Relaxed surfaces of O6Al2C11Si11In2 (P3m1)

Miller indices refer to the conventional cell with roughly a = 3.1 Å, c = 40.8 Å. A slab's termination, or an adsorbate's site, needn't be the most stable one. Unless it was free, the lattice is the bulk crystal's, which may come from another functional.

A (0001) slab (2 Al, 11 C, 2 In, 6 O and 11 Si atoms), relaxed in r2SCAN+rVV10 with the first 24 atoms held:
32
Lattice="3.1171 0 0 -1.5585 2.6995 0 0 0 52.7335" pbc="T T F"
C 0 1.8 11.769
Si 0 1.8 13.66
C 1.559 0.9 14.28
Si 1.559 0.9 16.167
C 0 0 16.786
Si 0 0 18.673
C 0 1.8 19.292
Si 0 1.8 21.18
C 1.559 0.9 21.794
Al 1.559 0.9 23.737
O 0 0 24.216
O 1.559 0.9 26.012
Al 0 0 26.492
C 0 0 28.434
Si 0 1.8 29.048
C 0 1.8 30.936
Si 1.559 0.9 31.555
C 1.559 0.9 33.442
Si 0 0 34.061
C 0 0 35.948
Si 0 1.8 36.567
C 0 1.8 38.454
Si 1.559 0.9 39.074
C 1.559 0.9 40.965
O 0 1.8 7.16
In 1.559 0.9 8.078
O 0 0 9.517
Si 0 0 11.167
Si 0 0 41.568
O 0 0 43.218
In 0 1.8 44.657
O 1.559 0.9 45.575

A (0001) slab (2 Al, 11 C, 2 In, 6 O and 11 Si atoms), relaxed in r2SCAN+rVV10 with the first 24 atoms held:
32
Lattice="3.1171 0 0 -1.5585 2.6995 0 0 0 53.2329" pbc="T T F"
C 0 1.8 12.094
Si 1.559 0.9 12.713
C 1.559 0.9 14.6
Si 0 0 15.219
C 0 0 17.106
Si 0 1.8 17.725
C 0 1.8 19.611
Si 1.559 0.9 20.231
C 1.559 0.9 22.123
Si 0 0 22.726
O 0 0 24.376
In 0 1.8 25.814
O 1.559 0.9 26.721
O 0 1.8 29.017
In 1.559 0.9 29.924
O 0 0 31.362
Si 0 0 33.012
C 0 1.8 33.616
Si 0 1.8 35.507
C 1.559 0.9 36.127
Si 1.559 0.9 38.014
C 0 0 38.633
Si 0 0 40.52
C 0 1.8 41.139
O 1.559 0.9 7.1
Al 0 0 7.65
C 0 0 9.593
Si 0 1.8 10.204
Si 0 1.8 43.029
C 1.559 0.9 43.64
Al 1.559 0.9 45.583
O 0 0 46.133

A (0001) slab (4 Al, 22 C, 4 In, 12 O and 22 Si atoms), relaxed in r2SCAN+rVV10 with the first 34 atoms held:
64
Lattice="3.1171 0 0 -1.5585 2.6995 0 0 0 93.4224" pbc="T T F"
O 1.559 0.9 26.012
Al 0 0 26.492
C 0 0 28.434
Si 0 1.8 29.048
C 0 1.8 30.936
Si 1.559 0.9 31.555
C 1.559 0.9 33.442
Si 0 0 34.061
C 0 0 35.948
Si 0 1.8 36.567
C 0 1.8 38.454
Si 1.559 0.9 39.074
C 1.559 0.9 40.965
Si 0 0 41.568
O 0 0 43.218
In 0 1.8 44.656
O 1.559 0.9 45.563
O 0 1.8 47.859
In 1.559 0.9 48.766
O 0 0 50.204
Si 0 0 51.855
C 0 1.8 52.458
Si 0 1.8 54.349
C 1.559 0.9 54.969
Si 1.559 0.9 56.856
C 0 0 57.475
Si 0 0 59.362
C 0 1.8 59.981
Si 0 1.8 61.869
C 1.559 0.9 62.483
Al 1.559 0.9 64.425
O 0 0 64.905
O 1.559 0.9 66.701
Al 0 0 67.18
O 0 1.8 7.161
In 1.559 0.9 8.08
O 0 0 9.517
Si 0 0 11.167
C 0 1.8 11.77
Si 0 1.8 13.661
C 1.559 0.9 14.281
Si 1.559 0.9 16.167
C 0 0 16.786
Si 0 0 18.673
C 0 1.8 19.291
Si 0 1.8 21.18
C 1.559 0.9 21.793
Al 1.559 0.9 23.735
O 0 0 24.215
C 0 0 69.122
Si 0 1.8 69.736
C 0 1.8 71.624
Si 1.559 0.9 72.243
C 1.559 0.9 74.129
Si 0 0 74.748
C 0 0 76.635
Si 0 1.8 77.254
C 0 1.8 79.141
Si 1.559 0.9 79.76
C 1.559 0.9 81.652
Si 0 0 82.254
O 0 0 83.904
In 0 1.8 85.342
O 1.559 0.9 86.26
